Relaxed point defects in RbScS2 (P63/mmc)

Each is one defect in a periodic cell, named by the atoms that it adds and removes. Nearby atoms may have rearranged, and its site needn't be the most stable one. Unless it was free, the lattice is the bulk crystal's, which may come from another functional.

One S vacancy (Rb18S35Sc18, net moment 0.9 μB), relaxed in r2SCAN:
71
Lattice="-11.5449 0 0 5.7725 -9.9982 0 0 0 15.1674" pbc="T T T"
Sc 0 -6.668 -0.001
Sc -9.619 -3.332 -0.001
Sc -1.926 -3.332 -0.001
S -3.851 -8.886 1.39
S 0 -8.888 1.394
S 3.851 -8.886 1.39
S -5.772 -5.558 1.39
S -1.93 -5.558 1.392
S 1.93 -5.558 1.392
S -7.696 -2.222 1.394
S -3.849 -2.222 1.394
S 0 -2.215 1.392
Rb 0 -4.444 3.734
Rb -5.772 -7.776 3.786
Rb -1.929 -7.792 3.78
Rb 1.929 -7.792 3.78
Rb -7.68 -4.44 3.78
Rb -3.864 -4.44 3.78
Rb -9.61 -1.099 3.78
Rb -5.772 -1.111 3.795
Rb -1.935 -1.099 3.78
S -3.885 -8.866 6.246
S 0 -8.883 6.199
S 3.885 -8.866 6.246
S -5.772 -5.597 6.246
S -1.889 -5.534 6.153
S 1.889 -5.534 6.153
S 0 -2.262 6.153
S -7.701 -2.224 6.199
S -3.844 -2.224 6.199
Sc -3.718 -6.59 7.495
Sc 3.718 -6.59 7.495
Sc 0 -0.151 7.495
Sc 0 -6.67 7.602
Sc -9.617 -3.331 7.602
Sc -5.772 -3.328 7.594
Sc -1.928 -3.331 7.602
Sc -7.692 -0.003 7.594
Sc -3.853 -0.003 7.594
S -1.95 -7.764 8.987
S 1.95 -7.764 8.987
S -7.694 -4.473 8.987
S -3.851 -4.473 8.987
S 0 -4.444 8.982
S -9.645 -1.094 8.987
S -5.772 -1.111 8.991
S -1.9 -1.094 8.987
Rb -3.854 -8.884 11.398
Rb 0 -8.883 11.382
Rb 3.854 -8.884 11.398
Rb -5.772 -5.561 11.398
Rb -1.91 -5.546 11.393
Rb 1.91 -5.546 11.393
Rb -7.7 -2.224 11.382
Rb -3.845 -2.224 11.382
Rb 0 -2.238 11.393
S -5.772 -7.776 13.757
S -1.925 -7.778 13.767
S 1.925 -7.778 13.767
S -7.694 -4.444 13.767
S -3.851 -4.444 13.767
S 0 -4.444 13.781
S -9.62 -1.109 13.767
S -5.772 -1.111 13.77
S -1.925 -1.109 13.767
Sc -3.847 -6.665 15.165
Sc 3.847 -6.665 15.165
Sc -5.772 -3.331 15.165
Sc -7.695 -0.001 15.165
Sc -3.85 -0.001 15.165
Sc 0 -0.002 15.165
